Relaxed point defects in MgZn2Se3 (Cc)

Each is one defect in a periodic cell, named by the atoms that it adds and removes. Nearby atoms may have rearranged, and its site needn't be the most stable one. Unless it was free, the lattice is the bulk crystal's, which may come from another functional.

In in place of one Zn atom (InMg8Se24Zn15, charge +1), loosely relaxed in r2SCAN:
48
Lattice="-5.8589 6.1195 6.6437 -5.8589 -6.1195 6.6437 8.2437 6.1195 6.6473" pbc="T T T"
Mg -1.124 -1.09 3.294
Se -2.394 1.004 4.125
Se 1.248 2.99 4.216
Mg -5.825 -5.105 6.607
Zn -5.817 -0.952 6.618
Zn 4.738 5.111 6.643
Mg -2.325 1.046 6.699
Zn 1.211 3.038 6.721
Zn -2.318 5.116 6.716
Se -3.522 -1.087 7.426
Se 0.015 5.049 7.408
Se 7.068 5.041 7.409
Se 0.094 1.015 7.502
Se -3.537 3.147 7.488
Se 3.533 3.151 7.504
Zn -6.98 1.087 9.943
Zn 3.503 7.143 9.936
In -7.022 -3.015 9.968
Mg -3.458 -0.994 9.962
Zn 0.04 1.025 9.972
Zn -3.499 3.113 9.959
Zn 3.559 3.115 9.963
Mg 0.026 5.081 9.958
Zn -3.438 7.1 9.958
Se -4.679 1.105 10.736
Se 2.366 1.113 10.723
Se -1.134 7.218 10.736
Se -1.061 -0.994 10.827
Se -8.234 2.997 10.826
Se -1.186 2.991 10.795
Se -4.596 5.13 10.824
Se 2.439 5.123 10.814
Se 2.354 9.115 10.813
Se -8.177 -0.908 10.854
Zn -1.201 3.032 13.244
Mg -4.662 1.067 13.282
Zn -8.173 3.044 13.295
Zn -4.651 5.114 13.289
Mg -1.134 7.179 13.278
Zn 2.393 9.157 13.28
Se 1.178 3.146 14.04
Se -2.318 5.046 14.045
Se -2.243 1.012 14.134
Se -5.865 3.155 14.138
Se 1.281 7.143 14.142
Se -9.295 1.03 14.152
Zn -5.828 3.111 16.603
Mg -2.356 5.096 16.578

In in place of one Zn atom (InMg8Se24Zn15, charge -1), loosely relaxed in r2SCAN:
48
Lattice="-5.8589 6.1195 6.6437 -5.8589 -6.1195 6.6437 8.2437 6.1195 6.6473" pbc="T T T"
Mg -1.169 -1.036 3.302
Zn -1.143 3.064 3.47
Se -2.333 1.069 4.194
Se 1.181 2.994 4.214
Mg -5.823 -5.082 6.612
Zn 4.698 5.087 6.621
Zn -2.429 -2.966 6.744
Mg -2.426 0.941 6.735
Zn 1.192 3.02 6.672
Zn -5.835 3.085 6.674
Zn -2.31 5.104 6.677
Se -3.76 -1.084 7.412
Se 3.548 3.045 7.373
Se 0.004 5.02 7.445
Se 7.033 5.076 7.392
Se 0.051 0.999 7.49
Se -3.524 3.143 7.519
Zn 3.709 3.006 9.822
Mg -3.505 -1.049 9.906
Zn 0.06 1.015 9.95
Zn 3.659 7.18 9.9
Zn -3.484 3.093 9.985
Mg 0.121 5.096 10.019
Zn -3.512 7.151 9.952
Zn -6.958 1.072 10.154
Se 2.665 5.066 10.473
Se -1.173 7.24 10.649
Se 2.402 1.099 10.709
Se -1.079 -0.99 10.797
Se -4.62 1.082 10.813
Se -1.153 2.977 10.788
Se -4.604 5.118 10.817
Se 2.363 9.085 10.832
Se -8.124 -0.997 10.857
Se -8.195 3.017 10.918
In 1.218 5.139 12.828
Mg -1.037 7.087 13.204
Mg -4.699 1.048 13.342
Zn -1.124 2.999 13.274
Zn -4.661 5.111 13.291
Se -9.296 1.011 14.141
Se -2.269 1.007 14.092
Se -5.902 3.167 14.135
Se -2.339 5.013 14.063
Se 1.129 2.909 14.332
Se 1.25 7.386 14.396
Zn -5.818 3.123 16.597
Mg -2.293 5.061 16.608

In in place of one Zn atom (InMg8Se24Zn15, atomic moments summing to 0.7 μB), loosely relaxed in r2SCAN:
48
Lattice="-5.8589 6.1195 6.6437 -5.8589 -6.1195 6.6437 8.2437 6.1195 6.6473" pbc="T T T"
Mg -1.181 -1.04 3.337
Zn -1.21 3.056 3.398
Se -2.401 1.059 4.146
Se 1.13 2.972 4.17
Zn 1.179 3.03 6.632
Zn -2.385 5.103 6.627
Zn 4.748 5.111 6.65
Mg -2.296 1.072 6.684
Se -0.054 5.021 7.34
Se 3.499 3.145 7.427
Se 7.057 5.071 7.442
Se -3.302 -1.084 7.55
Se 0.115 1.011 7.505
Se -3.565 3.134 7.505
Zn 3.577 3.049 9.877
Mg -0.043 5.063 9.862
Zn 3.561 7.179 9.906
Zn 0.037 1.01 9.965
Zn -3.526 3.084 9.971
Zn -3.513 7.13 9.961
Mg -3.478 -1.047 10.059
Zn -7.072 1.057 10.072
Se 2.414 5.103 10.49
Se -4.718 1.083 10.743
Se 2.367 1.092 10.725
Se -1.175 7.192 10.706
Se -8.173 -1.011 10.816
Se -1.05 -1.011 10.843
Se -1.196 2.979 10.789
Se -4.622 5.109 10.824
Se 2.336 9.099 10.838
Se -8.269 3.023 10.881
Zn -1.194 3.001 13.249
Mg -1.215 7.165 13.243
Mg -4.679 1.018 13.284
Mg 2.389 1.039 13.271
Zn -8.136 3.008 13.338
Zn -4.662 5.099 13.286
In 2.398 5.164 13.253
Zn 2.366 9.195 13.309
Se -2.335 5.019 14.043
Se -9.313 1.015 14.144
Se -2.27 0.997 14.102
Se 1.06 2.984 14.232
Se -5.823 3.116 14.153
Se 1.097 7.345 14.278
Zn -5.832 3.085 16.614
Mg -2.333 5.067 16.59
